Relaxed structures: In0.25Ga0.75As/ZnS0.0625Se0.9375 on In0.25Ga0.75As(110)

Each layer is strained to the substrate's lattice, and an alloy is one quasirandom cell.

Bulk In0.25Ga0.75As, strained in its (110) plane (16 As, 12 Ga and 4 In atoms), relaxed in r2SCAN+rVV10:
32
Lattice="8.1459 0 0 0 11.52 0 0 0 8.1518" pbc="T T T"
As 2.037 4.402 0.928
As 6.109 4.378 0.915
As 2.129 10.056 0.915
Ga 4.088 5.782 0.965
Ga 8.13 5.786 0.968
As 6.022 9.968 1.013
Ga 4.096 11.484 0.964
In 8.126 11.498 0.967
As 4.074 1.26 3.05
In 2.06 2.901 3.07
In 6.087 2.901 3.071
As 4.158 7.093 3.065
As 8.057 7.118 3.056
In 2.049 8.619 3.079
Ga 6.09 8.599 3.077
As 0 1.348 3.157
Ga 4.087 5.787 5.141
Ga 8.13 5.792 5.143
As 6.109 10.051 5.114
Ga 4.089 11.493 5.144
As 2.048 4.428 5.181
As 6.097 4.404 5.196
As 2.033 10.139 5.204
Ga 8.127 11.5 5.157
As 8.137 1.553 7.045
As 4.089 1.466 7.131
Ga 2.056 2.919 7.113
Ga 6.095 2.913 7.115
As 4.072 7.226 7.116
As 0.001 7.25 7.133
Ga 2.053 8.626 7.116
Ga 6.094 8.619 7.121

Bulk ZnS0.0625Se0.9375, strained in its (110) plane (ZnS0.0625Se0.9375), relaxed in r2SCAN+rVV10:
{"group": "Pmm2", "cell": {"a": 7.83, "b": 8.146, "c": 11.52}, "sites": [["S", "1a", 0, 0, 0.1263], ["Se", "1a", 0, 0, 0.6264], ["Se", "1b", 0, 0.5, 0.1271], ["Se", "1b", 0, 0.5, 0.6268], ["Se", "1c", 0.5, 0, 0.1262], ["Se", "1c", 0.5, 0, 0.6268], ["Se", "1d", 0.5, 0.5, 0.1263], ["Se", "1d", 0.5, 0.5, 0.6268], ["Se", "4i", 0.2484, 0.2491, 0.375], ["Se", "4i", 0.2488, 0.2485, 0.8781], ["Zn", "2e", 0.242, 0, 0.0031], ["Zn", "2e", 0.2503, 0, 0.498], ["Zn", "2f", 0.249, 0.5, 0.4975], ["Zn", "2f", 0.2491, 0.5, 0.9983], ["Zn", "2g", 0, 0.2422, 0.2437], ["Zn", "2g", 0, 0.2498, 0.7485], ["Zn", "2h", 0.5, 0.2491, 0.75], ["Zn", "2h", 0.5, 0.2498, 0.2482]]}

A superlattice of the two layers (32 As, 24 Ga, 8 In, 2 S, 30 Se and 32 Zn atoms), relaxed in r2SCAN:
128
Lattice="8.1459 0 0 0 11.52 0 0 0 31.9645" pbc="T T T"
As 2.039 4.444 0.94
As 6.111 4.406 0.908
As 2.137 10.062 0.889
As 6.013 9.971 1.043
In 8.129 11.463 1.046
Ga 4.095 5.776 1.08
Ga 8.127 5.777 1.091
Ga 4.091 11.459 1.094
As 4.073 1.335 3.095
In 2.058 2.977 3.093
In 6.088 2.976 3.085
As 4.157 7.173 3.108
As 8.057 7.194 3.103
In 2.046 8.7 3.093
Ga 6.093 8.676 3.127
As 0 1.419 3.167
Ga 4.087 0.037 5.177
Ga 8.128 0.052 5.179
As 2.046 4.485 5.216
As 6.096 4.463 5.225
Ga 4.085 5.848 5.172
Ga 8.13 5.85 5.175
As 6.11 10.122 5.155
As 2.031 10.204 5.231
As 8.135 1.613 7.076
Ga 2.054 2.978 7.146
Ga 6.093 2.97 7.144
As 4.071 7.292 7.144
Ga 2.048 8.691 7.145
As 4.086 1.528 7.154
As 8.145 7.312 7.155
Ga 6.095 8.683 7.15
Ga 4.092 0.024 9.129
As 6.107 4.435 9.098
As 2.034 4.461 9.108
Ga 4.086 5.839 9.137
Ga 8.128 5.843 9.132
As 2.125 10.117 9.101
In 8.124 0.046 9.163
As 6.02 10.033 9.188
As 4.071 1.329 11.199
As 4.156 7.14 11.238
As 8.053 7.178 11.206
Ga 6.085 8.652 11.238
In 2.06 2.972 11.257
In 6.083 2.972 11.266
In 2.049 8.672 11.263
As 8.144 1.418 11.358
Ga 4.089 0.042 13.279
Ga 4.086 5.872 13.338
Ga 8.126 5.873 13.293
As 6.104 10.115 13.255
Ga 8.123 0.038 13.354
As 2.038 4.501 13.372
As 6.102 4.472 13.402
As 2.034 10.204 13.382
Ga 2.03 2.881 15.204
Ga 6.111 2.882 15.242
Ga 6.11 8.646 15.216
As 4.078 1.499 15.251
As 8.137 1.497 15.32
As 4.07 7.282 15.325
As 8.145 7.274 15.294
Ga 2.03 8.655 15.257
Zn 4.069 0.011 17.172
Zn 0.001 5.744 17.179
Zn 4.069 5.735 17.201
Zn 0 0.061 17.273
Se 2.027 4.269 17.271
Se 6.116 4.281 17.291
Se 2.025 10.09 17.289
Se 6.118 10.09 17.252
Se 4.073 1.397 19.212
S 8.144 1.393 19.239
Zn 1.97 2.735 19.216
Zn 6.173 2.735 19.224
Se -0.001 7.15 19.212
Se 4.072 7.153 19.22
Zn 2.035 8.552 19.218
Zn 6.109 8.557 19.198
Zn -0.001 11.489 21.121
Se 2.029 4.259 21.152
Se 6.117 4.26 21.156
Zn -0.001 5.677 21.176
Zn 4.073 5.667 21.168
Se 6.121 10.05 21.152
Se 2.025 10.052 21.159
Zn 4.074 11.437 21.164
Se 0 1.395 23.128
Se 4.074 1.391 23.134
Zn 2.036 2.799 23.124
Zn 6.111 2.798 23.125
Se 0 7.157 23.137
Se 4.074 7.156 23.133
Zn 2.031 8.575 23.125
Zn 6.116 8.578 23.129
Se 2.03 4.259 25.095
Se 6.119 4.259 25.091
Zn 0.001 5.679 25.1
Zn 4.075 5.668 25.098
Se 2.027 10.056 25.084
Se 6.122 10.052 25.099
Zn 4.076 11.442 25.105
Zn 0.001 11.488 25.134
S 0.002 1.387 27.021
Zn 1.973 2.737 27.032
Zn 6.18 2.737 27.026
Se 4.076 7.169 27.049
Zn 2.038 8.572 27.033
Se 4.078 1.395 27.071
Se 0.003 7.161 27.068
Zn 6.114 8.576 27.063
Se 6.119 4.265 28.947
Zn 0.004 11.497 28.918
Se 2.036 4.254 28.966
Zn 4.075 5.647 28.974
Zn 0.007 5.669 29.026
Se 2.027 10.062 28.977
Se 6.127 10.058 29.024
Zn 4.077 11.441 29.04
Se 0.002 1.504 30.863
Se 4.078 7.139 30.945
Se 4.088 1.416 31.031
Zn 2.059 2.909 31.028
Zn 6.101 2.903 30.985
Se 0.003 7.184 30.989
Zn 2.06 8.597 30.961
Zn 6.093 8.601 31.026
